Relaxed structures: Be3Si on amorphous HfO2

The learned potential PET-MAD made the oxide and the electrode by melting and quenching. DFT then relaxed the atoms toward forces of 0.1 eV/Å.

A periodic stack of oxide and electrode (Be95Hf42O84Si31), relaxed in r2SCAN:
252
Lattice="10.5 0 0 0 10.5 0 0 0 27.0438" pbc="T T T"
O 4.486 9.349 0.09
O 5.117 3.53 0.204
O 2.774 4.385 0.179
O 7.146 9.144 0.202
Hf 0.816 0.458 0.322
Hf 0.611 4.089 0.338
O 6.537 5.429 0.438
O 9.148 0.394 0.487
O 2.941 7.176 0.639
O 9.185 7.376 0.576
Hf 4.424 5.496 0.7
Hf 7.206 7.268 0.89
Hf 7.632 3.775 0.966
Hf 3.506 2.548 1.051
Hf 0.853 7.349 1.148
O 5.288 1.138 1.164
O 9.586 3.056 1.786
O 5.313 7.196 1.78
O 1.657 3.077 1.878
Hf 3.91 8.671 1.98
O 0.271 5.47 2.121
O 2.011 9.069 2.113
O 0.506 0.564 2.329
Hf 9.06 1.099 2.555
O 7.3 2.443 2.559
O 7.769 5.011 2.627
O 4.499 4.94 2.726
O 10.361 8.022 2.802
O 3.897 2.208 2.983
O 7.507 7.52 2.973
O 7.465 10.414 3.018
Hf 5.719 1.229 3.223
O 4.569 10.012 3.223
Hf 9.23 6.416 3.371
Hf 0.541 3.659 3.542
Hf 5.574 6.458 3.826
Hf 0.94 9.513 3.798
O 3.717 7.619 3.876
O 9.404 2.283 4.274
Hf 7.739 3.725 4.338
O 2.042 5.059 4.252
Hf 3.617 3.713 4.359
O 9.647 10.274 4.415
O 5.747 2.943 4.529
O 9.58 4.793 4.481
Hf 7.716 9.067 4.601
O 1.785 2.575 4.677
O 5.975 8.153 4.981
O 2.419 10.298 4.99
O 5.94 0.378 5.106
O 6.837 5.387 5.079
O 9.013 7.543 5.073
O 1.071 7.905 5.126
Hf 4.372 9.46 5.293
O 4.432 5.479 5.416
Hf 2.613 6.63 5.489
Be 10.285 7.569 5.961
Hf 9.133 1.08 6.073
O 7.653 2.477 6.126
O 3.762 2.809 6.18
Be 5.809 5.329 6.345
Hf 2.324 1.374 6.395
O 8.007 9.934 6.421
Hf 5.583 1.975 6.519
O 3.646 8.053 6.58
O 0.38 1.521 6.805
O 4.155 0.371 6.892
Be 8.017 3.02 7.628
Si 1.113 5.734 7.554
Si 9.671 4.487 7.757
Be 7.396 10.166 7.913
Be 10.289 2.378 8.072
Be 4.153 8.173 8.059
Si 6.154 6.712 8.155
Si 10.062 7.53 8.153
Be 4.986 10.476 8.232
Si 6 3.843 8.321
Be 7.951 8.049 8.617
Be 8.348 5.91 8.912
Be 6.027 8.798 8.956
Si 1.795 10.02 9.015
Be 6.482 1.701 9.07
Si 2.172 2.117 9.14
Be 0.961 3.98 9.055
Si 8.797 1.112 9.173
Be 9.757 9.471 9.255
Be 10.423 5.781 9.537
Si 2.75 7.596 9.801
Si 4.205 1.271 9.936
Be 7.681 3.753 9.861
Be 5.733 5.25 10.031
Be 4.897 7.303 10.017
Be 0.72 8.103 10.004
Be 4.166 9.465 10.019
Be 7.796 9.462 10.118
Be 0.154 2.126 10.261
Be 7.051 6.994 10.285
Be 9.165 7.492 10.306
Be 5.573 3.14 10.524
Be 8.807 5.44 11.024
Be 1.822 1.073 11.24
Si 0.415 4.289 11.206
Be 6.054 8.697 11.234
Be 2.105 9.399 11.165
Be 9.468 0.304 11.391
Be 3.586 6.333 11.447
Be 7.296 2.206 11.47
Be 6.909 4.556 11.719
Be 5.537 1.092 11.759
Be 3.747 2.35 11.89
Be 8.953 3.461 11.872
Be 4.621 4.611 11.852
Be 5.614 6.562 11.879
Be 3.907 8.316 11.874
Si 10.294 8.707 11.903
Be 1.841 7.384 11.965
Be 3.643 0.106 12.066
Si 7.376 10.31 12.159
Be 7.711 6.928 12.311
Be 0.208 2.085 12.438
Si 2.353 4.939 12.522
Be 5.611 3.012 12.669
Be 0.511 10.481 13.007
Be 8.763 1.477 13.129
Be 8.461 5.123 13.239
Be 9.563 7.097 13.272
Be 2.285 1.455 13.488
Be 7.529 3.288 13.453
Be 6.63 1.359 13.646
Be 4.493 1.488 13.638
Be 5.953 4.985 13.632
Be 3.866 3.602 13.686
Be 2.976 7.02 13.679
Si 6.889 8.587 13.9
Si 0.944 8.101 14.023
Si 9.767 3.403 14.083
Be 7.95 6.623 14.512
Si 4.678 8.365 14.622
Be 5.798 2.994 14.783
Si 3.523 10.367 14.822
Be 9.961 0.885 14.944
Si 2.561 4.993 14.979
Be 8.095 2.147 15.139
Be 1.23 10.058 15.052
Be 7.25 4.669 15.208
Be 7.554 10.393 15.278
Be 5.433 0.989 15.438
Be 9.84 7.291 15.416
Si 1.569 2.272 15.517
Be 6.15 6.623 15.625
Be 4.905 4.694 15.654
Be 3.951 6.623 15.814
Be 0.556 4.447 15.871
Be 7.802 8.104 15.895
Be 9.556 9.539 16.086
Be 10.001 2.596 16.299
Be 8.645 5.815 16.468
Be 0.801 8.409 16.527
Be 0.498 0.576 16.78
Be 8.757 0.896 16.788
Si 4.861 2.725 16.927
Si 8.092 3.559 16.922
Be 2.418 9.867 16.914
Be 4.551 10.139 16.963
Be 6.459 0.686 17.138
Be 0.134 6.304 17.123
Be 5.835 8.249 17.072
Be 3.634 4.747 17.272
Si 2.795 1.558 17.448
Be 7.748 9.508 17.405
Be 9.385 7.984 17.455
Si 3.614 7.981 17.621
Be 5.145 6.261 17.739
Be 9.975 4.277 17.988
Si 1.603 4.931 18.079
Be 1.592 7.332 18.399
Si 9.854 10.033 18.356
Si 6.669 2.57 18.484
Be 7.855 0.669 18.697
Be 9.603 2.028 18.707
Si 5.995 9.92 18.926
Be 1.179 0.889 18.975
Be 3.367 6.041 18.972
Si 9.138 6.264 18.956
Si 6.859 5.938 19.287
Be 0.788 3.177 19.47
Be 8.089 9.077 19.501
Be 5.373 7.876 19.638
O 1.332 7.641 19.9
Be 9.032 4.066 20.209
Be 8.109 2.08 20.343
Be 6.778 3.88 20.258
O 1.584 0.152 20.362
O 3.175 5.658 20.503
O 4.045 2.107 20.591
Hf 1.116 5.773 20.779
Hf 0.357 9.07 20.873
O 1.209 3.46 21.022
O 8.562 8.841 20.96
Hf 5.039 5.675 21.214
O 4.805 7.822 21.165
Hf 2.304 1.756 21.279
O 7.758 1.246 21.607
O 5.867 3.741 21.568
O 9.582 4.689 21.576
Hf 8.547 6.811 21.625
Hf 5.638 1.587 21.66
O 10.497 7.264 22.026
O 2.111 8.966 22.33
O 5.931 10.136 22.318
O 6.933 5.805 22.438
Hf 4.165 9.131 22.516
O 3.728 0.776 22.749
O 1.749 5.254 22.738
Hf 7.957 9.947 22.717
O 10.079 9.904 22.706
Hf 7.673 3.875 22.81
Hf 0.338 3.799 23.145
O 4.439 5.832 23.204
O 7.538 8.016 23.17
O 1.535 2.062 23.267
O 6.398 2.325 23.515
O 9.174 2.625 23.766
O 9.187 5.194 23.832
Hf 0.884 8.958 23.972
Hf 6.197 6.668 24.174
O 4.865 8.375 24.248
Hf 2.794 5.318 24.422
Hf 2.956 1.375 24.587
O 3.723 3.353 24.64
O 6.668 4.656 24.63
O 2.098 7.257 24.686
O 9.879 7.928 24.856
O 2.559 9.839 24.887
O 7.896 10.409 24.914
O 1.079 4.248 24.977
Hf 5.637 3.082 25.212
O 10.439 0.048 25.305
O 4.887 1.071 25.307
Hf 9.071 1.633 25.464
Hf 9.362 6.064 25.552
O 7.532 7.075 25.733
O 4.495 6.297 25.76
Hf 3.514 8.161 25.78
Hf 9.035 9.127 26.258
O 7.264 2.16 26.435
O 0.198 2.248 26.504
Hf 6.037 0.232 26.677
O 9.034 4.384 26.702
O 0.602 6.042 26.653
O 2.615 1.279 26.819
O 0.589 8.976 27.013

A periodic stack of oxide and electrode (Be95Hf42O84Si31), relaxed in r2SCAN:
252
Lattice="10.5 0 0 0 10.5 0 0 0 27.1576" pbc="T T T"
Hf 3.133 4.067 0.029
Hf 8.304 4.162 0.117
Hf 3.456 8.939 0.111
Hf 8.34 9.297 0.177
O 9.782 7.817 0.448
Hf 5.712 6.445 0.53
O 2.127 10.392 0.809
O 6.862 8.207 1.087
O 7.293 0.442 1.232
O 1.746 7.595 1.231
O 4.662 10.427 1.179
O 5.582 2.693 1.335
O 1.59 4.754 1.401
O 7.176 5.272 1.494
O 4.246 5.203 1.555
O 4.281 7.731 1.58
O 0.335 1.774 1.846
O 3.021 2.544 1.784
O 8.677 3.184 1.761
O 9.448 9.819 1.966
Hf 0.035 8.155 2.47
Hf 2.973 0.458 2.643
Hf 2.886 6.448 2.617
Hf 6.108 9.476 2.551
Hf 8.778 1.278 2.735
Hf 1.274 3.364 2.848
Hf 4.711 3.568 2.839
O 9.227 6.514 3.027
Hf 8.001 4.523 3.296
O 1.61 9.555 3.256
O 2.882 4.501 3.628
O 4.434 9.989 3.683
O 7.425 0.033 3.835
O 1.205 6.668 3.807
O 7.524 2.535 3.931
O 10.011 3.645 3.926
O 5.97 4.761 3.859
O 6.192 8.078 3.895
O 2.099 1.586 4.106
O 4.647 2.204 4.306
O 3.707 6.911 4.449
O 9.875 0.847 4.532
O 9.953 8.739 4.478
Hf 9.475 6.756 5.026
O 8.016 5.357 5.167
Hf 1.09 10.105 5.188
Hf 4.834 8.534 5.287
Hf 6.285 1.497 5.427
Hf 2.277 5.652 5.503
O 1.433 3.724 5.614
Hf 8.369 9.794 5.602
Hf 3.132 2.537 5.82
Hf 10.207 2.578 5.753
Hf 5.972 5.176 5.875
O 2.898 9.349 5.884
O 3.987 4.437 5.979
O 6.291 9.954 5.995
O 0.35 5.991 6.201
O 8.318 7.89 6.29
O 6.469 3.272 6.423
O 8.2 1.211 6.47
O 1.311 1.315 6.466
O 5.757 7.119 6.495
O 4.52 1.351 6.693
Be 2.439 8.871 7.317
Be 10.211 5.494 7.549
Si 0.133 9.153 7.691
Be 8.863 7.594 7.769
Be 6.696 3.479 7.92
Be 1.079 1.71 7.974
Si 2.837 6.708 8.034
Be 6.357 7.056 7.957
Be 8.282 1.481 8.053
Be 4.508 0.956 8.157
Si 9.839 3.37 8.25
Si 8.065 5.38 8.376
Si 2.542 3.193 9.068
Si 1.286 5.185 9.057
Si 4.822 6.106 9.144
Si 9.902 0.41 9.244
Si 2.825 10.294 9.22
Si 4.833 3.659 9.303
Be 1.742 8.283 9.3
Be 4.037 8.25 9.399
Si 6.241 1.622 9.52
Be 8.078 3.11 9.66
Be 9.881 8.644 9.752
Si 7.978 7.374 9.866
Be 1.41 1.43 10.063
Be 4.812 10.34 10.243
Be 9.745 4.236 10.426
Si 6.054 8.515 10.537
Be 7.672 5.131 10.714
Be 9.868 2.065 10.891
Be 6.261 3.154 11.122
Be 5.413 5.118 11.105
Be 4.518 7.101 11.247
Be 3.033 8.75 11.219
Be 2.875 0.47 11.301
Si 0.788 5.692 11.329
Si 0.853 8.172 11.435
Be 2.5 2.651 11.549
Be 9.995 10.274 11.484
Be 4.724 1.478 11.608
Be 6.335 10.463 11.727
Be 8.479 3.368 11.836
Be 6.565 6.744 12.002
Be 0.348 3.553 12.239
Be 2.616 6.688 12.177
Be 1.031 1.348 12.326
Be 9.202 5.441 12.338
Si 4.352 3.561 12.397
Be 1.706 9.821 12.639
Be 4.298 10.101 12.733
Be 2.245 4.63 12.812
Be 6.945 4.656 12.8
Si 9.521 1.587 13.049
Be 4.554 5.798 12.986
Be 6.043 8.623 12.982
Si 8.181 9.815 12.983
Be 5.947 2.187 13.144
Be 2.853 1.172 13.296
Be 3.878 7.922 13.315
Be 7.933 7.612 13.593
Be 1.621 7.973 13.745
Be 6.278 0.161 13.846
Be 1.565 2.839 13.803
Be 7.792 2.907 13.876
Si 9.943 6.697 14.095
Be 2.782 6.16 14.304
Be 2.848 9.835 14.363
Be 1.026 0.844 14.621
Be 8.821 4.632 14.635
Be 5.903 7.082 14.554
Be 8.279 0.899 14.735
Si 4.6 3.069 14.715
Be 0.69 4.783 14.689
Be 4.474 0.779 14.772
Be 4.894 9.136 14.83
Be 6.576 4.229 15.1
Be 6.4 1.901 15.17
Be 2.724 4.172 15.201
Be 7.34 9.254 15.16
Be 4.6 5.254 15.3
Be 2.858 1.928 15.409
Be 3.003 8.052 15.448
Be 1.077 7.011 15.649
Si 1.053 9.323 15.674
Si 8.001 7.062 15.794
Be 1.146 2.913 15.952
Be 8.077 2.782 16.051
Si 9.943 1.475 16.287
Be 9.877 5.951 16.299
Be 3.119 10.364 16.307
Be 9.864 3.779 16.523
Be 6.213 5.89 16.479
Be 2.953 5.999 16.492
Si 4.782 7.561 16.619
Be 8.059 4.983 16.787
Be 1.121 4.905 16.976
Si 6.332 1.755 17.36
Be 2.868 3.634 17.382
Si 8.378 8.978 17.403
Be 0.026 8.194 17.46
Be 4.61 5.28 17.763
Be 10.166 10.313 17.831
Be 8.68 6.798 18.014
Si 1.805 9.899 17.96
Be 0.743 2.986 18.058
Be 2.92 1.381 18.191
Be 9.771 4.906 18.257
Be 6.81 10.22 18.343
Be 8.032 3.555 18.449
Be 9.463 1.679 18.458
Si 4.68 2.851 18.576
Si 5.192 8.708 18.624
Be 6.685 5.518 18.662
Si 2.529 5.607 18.774
Be 0.36 6.618 19.033
Be 0.875 1.151 19.194
Be 4.861 0.42 19.29
Be 3.265 9.335 19.432
Si 7.476 1.62 19.462
Be 2.426 3.436 19.534
Be 7.043 7.694 19.47
Be 8.856 10.376 19.502
Be 4.79 6.593 19.644
Be 9.939 3.295 19.808
Be 8.462 5.372 19.844
Be 6.405 3.663 19.993
Hf 0.789 9.038 20.26
O 0.212 7.084 20.515
O 1.041 0.717 20.71
O 4.967 0.327 20.937
O 2.885 9.254 20.946
O 2.663 3.081 21.042
O 7.027 8.07 21.034
O 9.339 9.865 20.979
O 4.692 6.69 21.223
Hf 3.024 1.066 21.266
O 10.149 3.136 21.353
O 8.584 5.518 21.409
O 6.529 3.853 21.578
Hf 4.882 8.728 21.693
O 8.211 1.7 21.913
Hf 6.166 1.734 22.034
Hf 6.537 6.082 21.987
Hf 10.15 1.183 22.16
Hf 0.109 6.616 22.426
Hf 8.542 3.75 22.538
Hf 3.11 4.385 22.526
O 0.764 8.591 22.506
Hf 8.099 9.184 22.467
O 1.937 5.881 22.632
O 4.238 1.907 22.934
O 6.364 10.192 22.931
O 1.948 0.61 23.022
O 8.833 7.492 23.145
O 6.1 7.708 23.301
O 4.832 4.837 23.412
O 3.859 9.019 23.505
O 9.129 0.023 23.656
O 9.95 5.024 23.682
O 7.398 5.201 23.743
O 9.868 2.475 23.842
O 7.018 2.594 23.874
O 2.128 3.34 23.912
Hf 1.89 9.176 24.033
Hf 3.039 1.57 24.682
Hf 5.718 9.12 24.812
Hf 8.542 6.582 24.941
Hf 5.908 4.201 24.976
Hf 8.475 1.461 25.089
Hf 0.468 3.913 25.072
O 1.575 0.236 25.363
O 7.69 8.29 25.534
O 4.277 0.007 25.737
O 6.9 0.175 25.762
O 4.491 2.661 25.824
O 2.205 8.155 25.825
O 1.864 5.181 25.982
O 7.094 5.574 26.161
O 1.895 2.567 26.314
O 7.163 2.809 26.333
O 9.766 2.766 26.311
O 4.655 5.155 26.334
O 9.749 5.367 26.306
O 5.012 7.95 26.271
O 9.51 0.24 26.441
Hf 0.813 6.847 26.6
Hf 0.714 1.079 27.115
Hf 5.679 1.279 27.091
